Relaxed point defects in BeCu2SnSe4 (I-42m)

Each is one defect in a periodic cell, named by the atoms that it adds and removes. Nearby atoms may have rearranged, and its site needn't be the most stable one. Unless it was free, the lattice is the bulk crystal's, which may come from another functional.

Se in place of one Be atom (Be5Cu12Se25Sn6, charge +2), relaxed in r2SCAN+rVV10:
48
Lattice="2.7506 -8.2519 -5.6107 2.7506 8.2519 -5.6107 8.2519 -2.7506 5.6107" pbc="T T T"
Cu 5.54 -2.868 -8.304
Cu 8.318 -0.088 -8.286
Cu 5.519 2.785 -8.33
Se 3.954 -4.07 -7.014
Se 7.011 -1.554 -6.984
Se 3.995 1.55 -6.999
Sn 5.549 -5.493 -5.591
Be 8.261 -2.765 -5.579
Se 13.656 -2.788 -5.573
Sn 5.517 0.025 -5.589
Sn 10.952 0.007 -5.6
Be 8.237 2.742 -5.622
Se 4.009 -1.556 -4.213
Se 9.492 -1.536 -4.153
Se 7.034 1.539 -4.163
Se 3.994 4.001 -4.187
Se 7.037 -3.974 -4.14
Se 4.141 -6.943 -3.888
Se 12.349 -4.136 -3.818
Cu 2.856 0.074 -2.968
Cu 8.123 5.464 -2.963
Cu 8.254 -5.511 -2.81
Cu 5.524 -2.731 -2.807
Cu 8.285 0.024 -2.813
Cu 5.513 2.772 -2.81
Cu 10.919 -2.696 -2.646
Se 1.425 -1.311 -1.744
Se 6.753 -1.208 -1.46
Se 4.266 1.253 -1.458
Se 6.742 -6.713 -1.422
Se 9.722 -4.297 -1.386
Se 4.31 -4.241 -1.426
Se 9.789 1.284 -1.445
Se 6.733 4.287 -1.418
Be 5.5 -0.002 -0.063
Be 10.996 -5.526 -0.011
Sn 2.75 -2.763 -0.047
Sn 8.232 -2.723 -0.002
Be 11.005 0.048 -0.019
Sn 8.232 2.741 -0.017
Se 4.211 -1.194 1.348
Se 9.795 -6.799 1.418
Se 6.725 -4.282 1.413
Se 9.779 -1.182 1.389
Se 6.682 1.245 1.389
Cu 8.274 -5.534 2.715
Cu 8.224 0.036 2.694
Se 6.804 -1.393 3.872

Cu in place of one Se atom (Be6Cu13Se23Sn6, charge -1), loosely relaxed in r2SCAN+rVV10:
48
Lattice="2.7506 -8.2519 -5.6107 2.7506 8.2519 -5.6107 8.2519 -2.7506 5.6107" pbc="T T T"
Se 4.972 -0.573 -9.551
Cu 5.539 -2.681 -8.451
Cu 8.383 -0.122 -8.225
Cu 5.385 2.868 -8.243
Se 4.052 -3.973 -7.077
Se 3.938 1.535 -6.951
Se 7.048 -1.563 -6.931
Be 8.293 -2.838 -5.6
Sn 10.981 -0.075 -5.616
Sn 5.522 0.022 -5.582
Be 8.245 2.742 -5.596
Sn 5.411 5.469 -5.629
Sn 5.321 -5.649 -5.425
Se 7.001 -4.033 -4.22
Se 3.963 -1.538 -4.222
Se 3.931 3.98 -4.163
Cu 3.833 -7.169 -4.068
Se 9.506 -1.586 -4.136
Se 7.012 1.556 -4.136
Cu 8.279 -5.535 -2.904
Cu 5.506 -2.777 -2.89
Cu 11.118 -2.783 -2.854
Cu 2.785 0.036 -2.866
Cu 10.936 2.634 -2.873
Cu 8.111 5.5 -2.887
Cu 8.259 -0.016 -2.818
Cu 5.477 2.798 -2.762
Se 1.245 -1.282 -1.587
Se 9.797 -4.289 -1.517
Se 6.691 -1.252 -1.486
Se 6.774 -6.699 -1.421
Se 4.295 -4.249 -1.432
Se 9.696 1.246 -1.383
Se 4.195 1.294 -1.432
Se 6.767 4.239 -1.377
Be 11.04 -5.526 -0.105
Sn 8.264 -2.736 -0.066
Be 5.44 0.024 -0.099
Be 10.936 0.059 -0.016
Sn 8.371 2.884 0.377
Se 4.153 -1.181 1.338
Se 9.812 -6.798 1.366
Se 6.73 -4.243 1.406
Se 9.747 -1.226 1.422
Se 6.632 1.103 1.375
Cu 8.268 0.063 2.761
Se 6.976 -1.5 4.056
Be 8.172 -2.844 5.276

Cu in place of one Se atom (Be6Cu13Se23Sn6, charge -3), loosely relaxed in r2SCAN+rVV10:
48
Lattice="2.7506 -8.2519 -5.6107 2.7506 8.2519 -5.6107 8.2519 -2.7506 5.6107" pbc="T T T"
Se 5.004 -0.517 -9.469
Cu 5.532 -2.682 -8.456
Cu 8.35 -0.184 -8.264
Cu 5.297 2.855 -8.264
Se 4.038 -3.957 -7.055
Se 7.046 -1.579 -6.896
Se 3.91 1.527 -6.917
Be 2.774 -2.786 -5.656
Be 8.341 -2.807 -5.563
Sn 5.535 0.026 -5.551
Be 8.225 2.713 -5.618
Sn 5.333 -5.643 -5.426
Se 7.026 -4.008 -4.257
Se 3.972 -1.534 -4.186
Se 3.954 4.008 -4.163
Se 9.533 -1.57 -4.136
Se 7.035 1.552 -4.1
Cu 3.878 -7.11 -3.99
Cu 8.243 -5.538 -2.891
Cu 5.515 -2.806 -2.871
Cu 2.775 0.05 -2.856
Cu 10.939 2.64 -2.859
Cu 8.148 5.486 -2.88
Cu 11.087 -2.803 -2.837
Cu 8.285 -0.035 -2.777
Cu 5.491 2.813 -2.747
Se 6.55 -6.6 -1.571
Se 4.392 -4.464 -1.569
Se 1.115 -1.138 -1.616
Se 9.781 -4.318 -1.49
Se 6.674 -1.26 -1.458
Se 4.211 1.283 -1.411
Se 9.701 1.265 -1.355
Se 6.792 4.246 -1.357
Sn 2.674 -2.802 -0.262
Sn 8.219 -8.294 -0.235
Sn 8.254 -2.741 -0.049
Be 5.41 -0.008 -0.035
Be 10.953 0.093 0.025
Sn 8.392 2.906 0.421
Se 4.15 -1.245 1.346
Se 9.801 -6.761 1.378
Se 6.707 -4.29 1.37
Se 9.762 -1.202 1.402
Se 6.638 1.124 1.387
Cu 8.27 0.066 2.766
Se 7.121 -1.625 4.014
Be 8.221 -2.783 5.372

Cu in place of one Se atom (Be6Cu13Se23Sn6, charge -2, atomic moments summing to 0.7 μB), loosely relaxed in r2SCAN+rVV10:
48
Lattice="2.7506 -8.2519 -5.6107 2.7506 8.2519 -5.6107 8.2519 -2.7506 5.6107" pbc="T T T"
Se 4.975 -0.563 -9.526
Cu 5.534 -2.688 -8.457
Cu 5.369 2.861 -8.255
Cu 8.369 -0.131 -8.24
Se 4.045 -3.968 -7.062
Se 7.045 -1.567 -6.928
Se 3.935 1.529 -6.95
Sn 10.978 -0.064 -5.692
Sn 5.428 5.467 -5.704
Be 8.301 -2.83 -5.591
Sn 5.533 0.024 -5.569
Be 8.24 2.737 -5.608
Sn 5.317 -5.656 -5.417
Se 7.001 -4.023 -4.239
Se 3.972 -1.531 -4.208
Se 3.934 3.98 -4.164
Se 9.492 -1.6 -4.126
Se 7.02 1.559 -4.125
Cu 3.845 -7.156 -4.019
Cu 8.259 -5.53 -2.906
Cu 5.508 -2.786 -2.879
Cu 2.78 0.046 -2.866
Cu 10.947 2.643 -2.867
Cu 8.135 5.502 -2.881
Cu 11.102 -2.795 -2.849
Cu 8.254 -0.026 -2.806
Cu 5.476 2.796 -2.757
Se 1.2 -1.22 -1.594
Se 6.679 -6.646 -1.478
Se 4.336 -4.327 -1.473
Se 9.79 -4.303 -1.503
Se 6.682 -1.257 -1.465
Se 9.7 1.247 -1.388
Se 4.197 1.285 -1.418
Se 6.769 4.246 -1.381
Be 11.038 -5.526 -0.077
Sn 8.262 -2.74 -0.068
Be 5.43 0.014 -0.072
Be 10.945 0.068 -0.013
Sn 8.373 2.891 0.378
Se 9.829 -6.766 1.387
Se 6.722 -4.262 1.397
Se 4.162 -1.196 1.356
Se 9.757 -1.214 1.403
Se 6.637 1.115 1.379
Cu 8.274 0.065 2.759
Se 7.051 -1.556 4.036
Be 8.182 -2.834 5.305

Cu in place of one Sn atom (Be6Cu13Se24Sn5, charge -3), loosely relaxed in r2SCAN+rVV10:
48
Lattice="2.7506 -8.2519 -5.6107 2.7506 8.2519 -5.6107 8.2519 -2.7506 5.6107" pbc="T T T"
Be 5.498 -0.011 -11.211
Cu 5.557 -2.721 -8.337
Cu 8.204 -0.042 -8.341
Cu 5.463 2.735 -8.336
Se 3.975 -3.991 -7.043
Se 6.964 -1.467 -6.92
Se 4.055 1.474 -6.917
Be 8.217 -2.711 -5.682
Cu 5.503 -0.005 -5.655
Be 2.805 2.707 -5.67
Sn 5.501 -5.501 -5.594
Be 2.819 -2.686 -5.572
Sn 10.989 0.025 -5.555
Be 8.181 2.679 -5.585
Sn 5.506 5.465 -5.614
Se 4.067 -1.446 -4.306
Se 6.936 1.445 -4.313
Se 7.04 -3.967 -4.172
Se 9.497 -1.579 -4.174
Se 3.961 3.98 -4.159
Se 3.958 -7.032 -4.144
Se 12.535 -3.969 -4.134
Cu 5.469 -2.694 -2.869
Cu 2.792 -0.061 -2.882
Cu 8.231 0.033 -2.936
Cu 5.524 2.675 -2.87
Cu 8.256 -5.511 -2.814
Cu 10.996 2.726 -2.794
Cu 8.234 5.483 -2.819
Cu 11.05 -2.7 -2.713
Se 6.757 -1.216 -1.46
Se 9.749 -9.788 -1.407
Se 6.729 -6.728 -1.435
Se 9.772 -4.274 -1.425
Se 4.306 -4.25 -1.444
Se 1.242 -1.229 -1.43
Se 4.257 1.215 -1.443
Se 9.75 1.191 -1.444
Se 6.708 4.239 -1.445
Sn 8.253 -2.747 0.012
Be 5.509 -0.01 -0.032
Sn 8.28 2.77 -0.027
Se 9.826 -6.701 1.44
Se 6.709 -4.306 1.428
Se 4.257 -1.212 1.431
Se 9.794 -1.217 1.444
Se 6.739 1.218 1.415
Cu 8.243 -0.029 2.817

Cu in place of one Sn atom (Be6Cu13Se24Sn5, charge -2, atomic moments summing to 0.9 μB), relaxed in r2SCAN+rVV10:
48
Lattice="2.7506 -8.2519 -5.6107 2.7506 8.2519 -5.6107 8.2519 -2.7506 5.6107" pbc="T T T"
Be 5.499 -0.009 -11.212
Cu 5.577 -2.725 -8.357
Cu 8.213 -0.07 -8.357
Cu 5.474 2.717 -8.364
Se 3.982 -3.985 -7.049
Se 6.939 -1.441 -6.927
Se 4.074 1.457 -6.935
Be 8.197 -2.694 -5.661
Be 2.806 2.68 -5.659
Sn 5.497 -5.495 -5.605
Be 2.808 -2.685 -5.578
Cu 5.514 0.02 -5.596
Sn 10.997 0.029 -5.564
Be 8.201 2.686 -5.59
Sn 5.509 5.482 -5.608
Se 4.065 -1.442 -4.313
Se 6.956 1.447 -4.294
Se 3.983 -7.037 -4.155
Se 7.021 -3.974 -4.173
Se 9.491 -1.551 -4.173
Se 3.979 3.968 -4.163
Se 12.525 -3.988 -4.142
Cu 5.444 -2.704 -2.868
Cu 2.784 -0.066 -2.874
Cu 8.234 0.038 -2.899
Cu 5.531 2.677 -2.865
Cu 8.254 -5.51 -2.813
Cu 10.993 2.727 -2.8
Cu 8.238 5.484 -2.813
Cu 11.055 -2.688 -2.739
Se 6.743 -1.229 -1.458
Se 9.746 -9.78 -1.404
Se 6.729 -6.745 -1.439
Se 4.284 -4.26 -1.431
Se 9.769 -4.26 -1.437
Se 1.237 -1.239 -1.425
Se 4.248 1.217 -1.441
Se 9.766 1.196 -1.43
Se 6.696 4.256 -1.443
Sn 8.249 -2.751 0.001
Be 5.512 -0.005 -0.03
Sn 8.266 2.763 -0.031
Se 9.818 -6.71 1.441
Se 6.716 -4.293 1.429
Se 4.272 -1.217 1.431
Se 9.78 -1.234 1.441
Se 6.742 1.225 1.416
Cu 8.245 -0.022 2.816

Be in place of one Se atom (Be7Cu12Se23Sn6, charge -2), loosely relaxed in r2SCAN+rVV10:
48
Lattice="2.7506 -8.2519 -5.6107 2.7506 8.2519 -5.6107 8.2519 -2.7506 5.6107" pbc="T T T"
Se 5.731 0.247 -9.433
Cu 5.243 -2.641 -8.501
Cu 8.019 -0.231 -8.48
Cu 5.138 2.496 -8.468
Se 3.97 -4.007 -7.001
Se 6.961 -1.683 -6.885
Se 3.775 1.395 -6.866
Be 8.181 2.582 -5.742
Be 8.406 -2.799 -5.568
Sn 5.47 -0.057 -5.549
Sn 5.501 -5.523 -5.428
Se 7.141 -3.928 -4.192
Se 6.991 1.507 -4.153
Se 3.874 4.122 -4.153
Se 3.924 -1.582 -4.14
Se 9.644 -1.593 -4.098
Be 4.499 -6.427 -3.392
Cu 8.095 5.429 -2.954
Cu 8.199 -5.603 -2.863
Cu 11.157 -3.1 -2.94
Cu 5.471 -2.856 -2.854
Cu 2.76 0.026 -2.807
Cu 8.287 -0.028 -2.769
Cu 10.803 2.654 -2.843
Cu 5.493 2.89 -2.805
Se 4.352 -4.758 -1.852
Se 6.542 -6.853 -1.646
Se 1.066 -1.178 -1.602
Se 6.656 -1.287 -1.471
Se 9.721 -4.393 -1.446
Se 4.238 1.313 -1.444
Se 9.638 1.296 -1.273
Se 6.864 4.211 -1.317
Sn 2.728 -2.824 -0.315
Sn 8.224 -8.316 -0.165
Be 10.964 -5.589 0.015
Sn 8.231 -2.759 -0.049
Be 5.451 0.044 -0.037
Be 10.905 0.082 0.077
Sn 8.521 3.033 0.52
Se 6.629 -4.351 1.26
Se 4.167 -1.205 1.329
Se 9.686 -6.794 1.421
Se 6.735 1.243 1.351
Se 9.715 -1.237 1.456
Cu 8.212 0.05 2.766
Se 6.994 -1.601 4.018
Be 8.336 -2.609 5.287

Be in place of one Se atom (Be7Cu12Se23Sn6, charge -4), loosely relaxed in r2SCAN+rVV10:
48
Lattice="2.7506 -8.2519 -5.6107 2.7506 8.2519 -5.6107 8.2519 -2.7506 5.6107" pbc="T T T"
Se 4.998 -0.556 -9.646
Cu 5.526 -2.68 -8.396
Cu 8.133 0.199 -8.251
Se 4.001 -4.007 -7.081
Se 4.03 1.583 -6.985
Se 7.031 -1.511 -6.898
Be 2.794 -2.839 -5.681
Sn 5.429 5.523 -5.656
Sn 10.999 -0.061 -5.596
Sn 5.12 -5.822 -5.451
Be 8.187 -2.88 -5.539
Sn 5.493 0.027 -5.511
Be 8.242 2.759 -5.501
Se 6.86 -4.127 -4.228
Se 3.94 -1.585 -4.208
Se 9.401 -1.685 -4.077
Se 7.026 1.553 -4.074
Se 3.93 3.996 -4.133
Be 3.76 -7.296 -3.982
Cu 2.79 0.036 -2.895
Cu 11.003 2.582 -2.895
Cu 3.036 -5.607 -2.752
Cu 8.24 -5.507 -2.83
Cu 5.5 -2.774 -2.82
Cu 11.137 -2.747 -2.833
Cu 8.067 5.482 -2.85
Cu 8.274 -0.038 -2.743
Cu 5.456 2.772 -2.718
Se 9.969 -4.41 -1.584
Se 1.204 -1.242 -1.642
Se 6.684 -6.589 -1.359
Se 6.565 -1.15 -1.446
Se 4.187 1.23 -1.39
Se 9.722 1.255 -1.354
Se 4.36 -4.269 -1.328
Se 6.707 4.239 -1.315
Sn 8.223 -2.821 -0.158
Be 5.338 -0.023 -0.006
Be 10.974 0.056 -0.012
Sn 8.315 2.847 0.439
Se 9.792 -1.225 1.348
Se 6.557 1.091 1.405
Se 10.001 -6.81 1.513
Se 6.666 -4.327 1.526
Se 4.043 -1.115 1.518
Cu 8.264 0.032 2.68
Se 7.031 -1.576 3.975
Be 8.195 -2.823 5.184

Be in place of one Cu atom (Be7Cu11Se24Sn6, charge +1), loosely relaxed in r2SCAN+rVV10:
48
Lattice="2.7506 -8.2519 -5.6107 2.7506 8.2519 -5.6107 8.2519 -2.7506 5.6107" pbc="T T T"
Cu 5.501 -2.767 -8.424
Cu 8.255 0.004 -8.399
Se 7.024 -1.535 -7.051
Se 4.061 1.569 -7.127
Se 3.981 -3.996 -7.043
Sn 5.52 -5.451 -5.592
Be 2.791 -2.753 -5.608
Be 8.265 -2.761 -5.624
Be 13.719 -2.741 -5.595
Sn 5.549 -0.002 -5.623
Sn 11 -0.032 -5.596
Sn 5.459 5.529 -5.616
Se 12.52 -3.986 -4.167
Se 3.997 -1.493 -4.192
Se 9.472 -1.535 -4.165
Se 7.034 1.528 -4.176
Se 3.979 3.966 -4.187
Se 3.943 -6.949 -4.1
Se 7.048 -3.963 -4.149
Be 2.76 -5.5 -2.81
Cu 8.289 -5.497 -2.814
Cu 5.47 -2.772 -2.819
Cu 11.006 -2.747 -2.801
Cu 2.751 -0.005 -2.816
Cu 8.236 -0.025 -2.806
Cu 5.49 2.726 -2.799
Cu 10.994 2.741 -2.799
Cu 8.248 5.488 -2.81
Se 4.189 -4.311 -1.495
Se 9.763 -9.772 -1.428
Se 6.781 -6.742 -1.428
Se 9.787 -4.27 -1.407
Se 6.705 -1.252 -1.437
Se 1.21 -1.199 -1.431
Se 4.23 1.241 -1.41
Se 9.744 1.233 -1.442
Se 6.731 4.253 -1.435
Be 5.509 -5.531 -0.029
Sn 8.256 -2.735 -0.011
Be 5.488 -0.004 -0.01
Be 11.009 0.028 -0.045
Sn 8.244 2.751 0.003
Se 6.729 -4.274 1.41
Se 4.254 -1.245 1.427
Se 9.801 -1.219 1.408
Se 6.732 1.212 1.428
Se 9.831 -6.788 1.513
Cu 8.251 -0.021 2.799

Be in place of one Sn atom (Be7Cu12Se24Sn5, charge -2), relaxed in r2SCAN+rVV10:
48
Lattice="2.7506 -8.2519 -5.6107 2.7506 8.2519 -5.6107 8.2519 -2.7506 5.6107" pbc="T T T"
Cu 5.473 2.684 -8.353
Cu 5.557 -2.687 -8.335
Cu 8.187 -0.038 -8.336
Se 3.986 -3.986 -7.049
Se 6.872 -1.36 -6.852
Se 4.15 1.37 -6.859
Be 8.188 -2.667 -5.66
Be 2.837 2.666 -5.651
Sn 5.513 -5.489 -5.605
Be 2.851 -2.664 -5.576
Be 5.509 0.007 -5.617
Be 8.148 2.66 -5.599
Sn 5.499 5.474 -5.608
Se 4.146 -1.355 -4.356
Se 6.861 1.362 -4.356
Se 3.989 -7.028 -4.172
Se 7.035 -3.964 -4.169
Se 12.53 -3.976 -4.163
Se 9.531 -1.549 -4.172
Se 3.961 3.991 -4.151
Cu 5.456 -2.691 -2.875
Cu 2.801 -0.053 -2.886
Cu 8.213 0.015 -2.922
Cu 5.519 2.668 -2.871
Cu 8.257 -5.512 -2.817
Cu 10.993 2.72 -2.791
Cu 8.233 5.483 -2.817
Cu 11.067 -2.716 -2.713
Se 4.276 -4.245 -1.455
Se 6.693 4.254 -1.451
Se 9.745 -9.773 -1.417
Se 6.739 -6.737 -1.432
Se 9.764 -4.272 -1.419
Se 1.256 -1.234 -1.446
Se 6.744 -1.236 -1.448
Se 4.252 1.219 -1.437
Se 9.757 1.172 -1.447
Sn 8.263 -8.211 0.04
Sn 8.234 -2.765 0.013
Be 0.01 -0.007 -0.007
Be 5.499 -0.012 -0.02
Sn 8.275 2.767 -0.042
Se 6.697 -4.319 1.432
Se 4.243 -1.213 1.448
Se 9.772 -1.239 1.438
Se 6.746 1.229 1.411
Se 9.834 -6.711 1.456
Cu 8.244 -0.021 2.81

Be in place of one Sn atom (Be7Cu12Se24Sn5, charge -1, atomic moments summing to 0.8 μB), loosely relaxed in r2SCAN+rVV10:
48
Lattice="2.7506 -8.2519 -5.6107 2.7506 8.2519 -5.6107 8.2519 -2.7506 5.6107" pbc="T T T"
Cu 5.468 2.692 -8.357
Cu 5.567 -2.685 -8.346
Cu 8.191 -0.051 -8.346
Se 3.991 -3.987 -7.055
Se 6.868 -1.358 -6.856
Se 4.156 1.373 -6.859
Be 8.183 -2.664 -5.652
Sn 5.496 -5.498 -5.604
Be 2.843 -2.668 -5.588
Be 5.511 0.009 -5.627
Be 2.833 2.654 -5.641
Be 8.162 2.66 -5.605
Sn 5.508 5.486 -5.61
Se 4.155 -1.36 -4.379
Se 6.854 1.364 -4.356
Se 3.984 -7.033 -4.164
Se 7.024 -3.971 -4.169
Se 12.522 -3.975 -4.156
Se 9.514 -1.528 -4.163
Se 3.967 3.984 -4.148
Cu 5.448 -2.687 -2.881
Cu 2.827 -0.07 -2.891
Cu 8.204 0.042 -2.907
Cu 5.526 2.671 -2.871
Cu 8.258 -5.508 -2.816
Cu 10.997 2.725 -2.795
Cu 8.237 5.482 -2.815
Cu 11.061 -2.686 -2.724
Se 4.274 -4.253 -1.45
Se 9.746 -9.778 -1.414
Se 6.739 -6.749 -1.436
Se 9.764 -4.26 -1.431
Se 1.259 -1.237 -1.443
Se 6.742 -1.236 -1.441
Se 4.251 1.22 -1.427
Se 9.767 1.178 -1.436
Se 6.694 4.258 -1.443
Sn 8.275 -8.211 0.027
Sn 8.228 -2.778 0.012
Be 0.013 -0.007 -0.007
Be 5.5 -0.013 -0.01
Sn 8.267 2.761 -0.036
Se 6.696 -4.32 1.432
Se 9.77 -1.258 1.447
Se 6.745 1.228 1.419
Se 9.831 -6.71 1.452
Se 4.248 -1.219 1.452
Cu 8.245 -0.02 2.809

Sn in place of one Cu atom (Be6Cu11Se24Sn7, charge +3), relaxed in r2SCAN+rVV10:
48
Lattice="2.7506 -8.2519 -5.6107 2.7506 8.2519 -5.6107 8.2519 -2.7506 5.6107" pbc="T T T"
Cu 5.505 -2.772 -8.432
Sn 5.498 2.749 -8.393
Cu 8.302 -0.009 -8.341
Se 3.971 -3.988 -7.075
Se 7.029 -1.553 -7.066
Se 3.864 1.351 -6.961
Sn 5.622 -5.389 -5.712
Be 2.836 -2.689 -5.687
Sn 10.903 -0.109 -5.69
Be 8.277 -2.774 -5.642
Be 8.327 2.694 -5.553
Sn 5.627 -0.089 -5.515
Sn 5.391 5.621 -5.48
Se 4.106 -7.108 -4.277
Se 7.067 -3.96 -4.162
Se 12.53 -4.011 -4.195
Se 3.972 -1.513 -4.171
Se 9.444 -1.543 -4.162
Se 3.983 3.943 -4.16
Se 7.044 1.542 -4.146
Cu 10.953 -2.833 -2.887
Cu 5.536 -2.716 -2.868
Cu 8.283 -5.494 -2.834
Cu 2.748 -0.005 -2.822
Cu 8.243 -0.023 -2.807
Cu 5.499 2.723 -2.783
Cu 8.248 5.485 -2.813
Cu 10.951 2.766 -2.723
Se 9.765 -9.764 -1.471
Se 4.26 1.205 -1.451
Se 6.768 -6.695 -1.438
Se 9.753 -4.27 -1.423
Se 1.217 -1.19 -1.448
Se 6.727 -1.239 -1.431
Se 9.728 1.222 -1.422
Se 6.737 4.257 -1.448
Se 4.373 -4.115 -1.32
Be 10.894 5.454 -0.064
Sn 8.256 -2.723 0.007
Be 5.514 0.012 -0.013
Be 10.928 0.066 0.034
Sn 8.219 2.748 0.001
Se 9.648 -6.624 1.345
Se 6.749 -4.259 1.445
Se 9.783 -1.23 1.441
Se 6.732 1.217 1.432
Se 4.297 -1.207 1.457
Cu 8.25 -0.005 2.786

Sn in place of one Cu atom (Be6Cu11Se24Sn7, charge +1), loosely relaxed in r2SCAN+rVV10:
48
Lattice="2.7506 -8.2519 -5.6107 2.7506 8.2519 -5.6107 8.2519 -2.7506 5.6107" pbc="T T T"
Cu 5.512 -2.788 -8.413
Cu 8.303 -0.045 -8.362
Se 7.03 -1.548 -7.055
Se 3.965 -3.983 -7.03
Se 3.883 1.39 -6.964
Sn 5.597 -5.43 -5.689
Be 13.629 -2.791 -5.607
Be 2.808 -2.721 -5.61
Be 8.301 -2.745 -5.622
Sn 5.623 -0.071 -5.505
Be 8.315 2.665 -5.529
Se 4.063 -7.134 -4.257
Se 7.092 -3.951 -4.208
Se 9.456 -1.535 -4.17
Se 3.99 3.968 -4.168
Se 12.515 -4.008 -4.136
Se 3.982 -1.515 -4.142
Se 7.034 1.543 -4.109
Cu 5.575 -2.726 -2.89
Sn 2.792 -5.473 -2.778
Cu 8.265 -5.487 -2.82
Cu 10.93 -2.815 -2.842
Cu 2.749 0.006 -2.816
Cu 8.251 -0.028 -2.792
Cu 5.485 2.753 -2.768
Cu 8.256 5.489 -2.809
Cu 10.963 2.769 -2.725
Se 6.588 -6.56 -1.523
Se 1.067 -1.03 -1.496
Se 4.539 -4.255 -1.383
Se 9.748 -4.291 -1.38
Se 6.716 -1.235 -1.407
Se 4.273 1.2 -1.427
Se 9.74 1.233 -1.41
Se 6.746 4.271 -1.44
Sn 8.135 -8.36 -0.321
Sn 2.659 -2.642 -0.133
Sn 8.234 -2.737 0.037
Be 5.483 -0.02 0.042
Sn 8.222 2.758 0.018
Be 10.961 0.089 0.059
Se 9.687 -6.636 1.4
Se 6.725 -4.294 1.444
Se 9.798 -1.205 1.424
Se 4.284 -1.241 1.451
Se 6.72 1.217 1.461
Cu 8.255 0.001 2.8
Se 7.156 -1.653 4.094

Sn in place of one Cu atom (Be6Cu11Se24Sn7, charge +2, atomic moments summing to 0.7 μB), loosely relaxed in r2SCAN+rVV10:
48
Lattice="2.7506 -8.2519 -5.6107 2.7506 8.2519 -5.6107 8.2519 -2.7506 5.6107" pbc="T T T"
Cu 5.508 -2.781 -8.428
Cu 8.29 -0.025 -8.355
Se 3.967 -3.984 -7.056
Se 7.025 -1.552 -7.061
Se 3.858 1.363 -6.962
Sn 5.604 -5.411 -5.705
Be 2.829 -2.696 -5.663
Sn 10.91 -0.087 -5.724
Be 8.276 -2.768 -5.638
Be 8.321 2.7 -5.56
Sn 5.4 5.611 -5.551
Sn 5.616 -0.077 -5.519
Se 4.088 -7.117 -4.276
Se 7.076 -3.964 -4.182
Se 12.538 -4.004 -4.182
Se 9.434 -1.563 -4.157
Se 3.978 -1.516 -4.16
Se 3.972 3.931 -4.155
Se 7.052 1.546 -4.147
Cu 10.948 -2.838 -2.875
Cu 5.551 -2.727 -2.882
Sn 2.769 -5.484 -2.777
Cu 8.259 -5.506 -2.823
Cu 2.75 -0.001 -2.82
Cu 8.25 -0.019 -2.808
Cu 5.502 2.721 -2.78
Cu 8.252 5.487 -2.813
Cu 10.963 2.77 -2.728
Se 6.697 -6.663 -1.458
Se 1.171 -1.136 -1.463
Se 6.733 4.265 -1.451
Se 9.747 -4.289 -1.414
Se 6.721 -1.228 -1.43
Se 4.268 1.201 -1.442
Se 9.743 1.226 -1.423
Se 4.44 -4.149 -1.332
Be 10.897 5.466 -0.056
Sn 8.247 -2.728 0.006
Be 5.503 0.001 0.002
Be 10.938 0.058 0.039
Sn 8.222 2.754 0.002
Se 9.693 -6.592 1.377
Se 6.74 -4.271 1.447
Se 9.783 -1.22 1.441
Se 6.724 1.219 1.44
Se 4.304 -1.211 1.461
Cu 8.245 -0.002 2.796
Se 7.053 -1.554 4.132

Sn in place of one Be atom (Be5Cu12Se24Sn7, charge +2), loosely relaxed in r2SCAN+rVV10:
48
Lattice="2.7506 -8.2519 -5.6107 2.7506 8.2519 -5.6107 8.2519 -2.7506 5.6107" pbc="T T T"
Cu 5.554 -2.848 -8.335
Cu 8.315 -0.036 -8.345
Cu 5.482 2.798 -8.345
Se 3.96 -4.013 -7.02
Se 7.014 -1.509 -7.033
Se 3.986 1.523 -7.035
Sn 2.752 -8.234 -5.613
Sn 5.621 -5.394 -5.65
Be 8.274 -2.714 -5.62
Sn 5.521 0.031 -5.601
Sn 10.922 0.099 -5.555
Sn 5.548 5.413 -5.56
Se 7.079 -3.917 -4.15
Se 4.02 -1.534 -4.21
Se 9.502 -1.524 -4.163
Se 7.037 1.539 -4.163
Se 3.971 3.946 -4.17
Se 4.163 -6.852 -3.994
Se 12.386 -4.159 -3.985
Cu 2.799 0.003 -2.896
Cu 10.949 2.665 -2.884
Cu 8.148 5.435 -2.918
Cu 8.262 -5.49 -2.822
Cu 5.514 -2.737 -2.81
Cu 8.253 -0.008 -2.817
Cu 5.489 2.73 -2.797
Cu 10.96 -2.737 -2.728
Se 9.567 -9.64 -1.629
Se 1.362 -1.398 -1.619
Se 6.73 -6.68 -1.437
Se 4.306 -4.253 -1.43
Se 9.733 -4.268 -1.403
Se 6.728 -1.219 -1.44
Se 4.241 1.216 -1.446
Se 9.76 1.222 -1.432
Se 6.712 4.272 -1.439
Sn 8.164 2.677 -0.061
Be 5.494 -5.495 -0.004
Be 11.007 -5.472 -0.014
Sn 8.234 -2.722 -0.001
Be 5.486 -0.012 -0.036
Be 10.993 -0.014 -0.011
Se 9.81 -6.736 1.428
Se 6.736 -4.274 1.422
Se 4.235 -1.211 1.403
Se 9.77 -1.222 1.436
Se 6.678 1.213 1.426
Cu 8.262 0.041 2.753
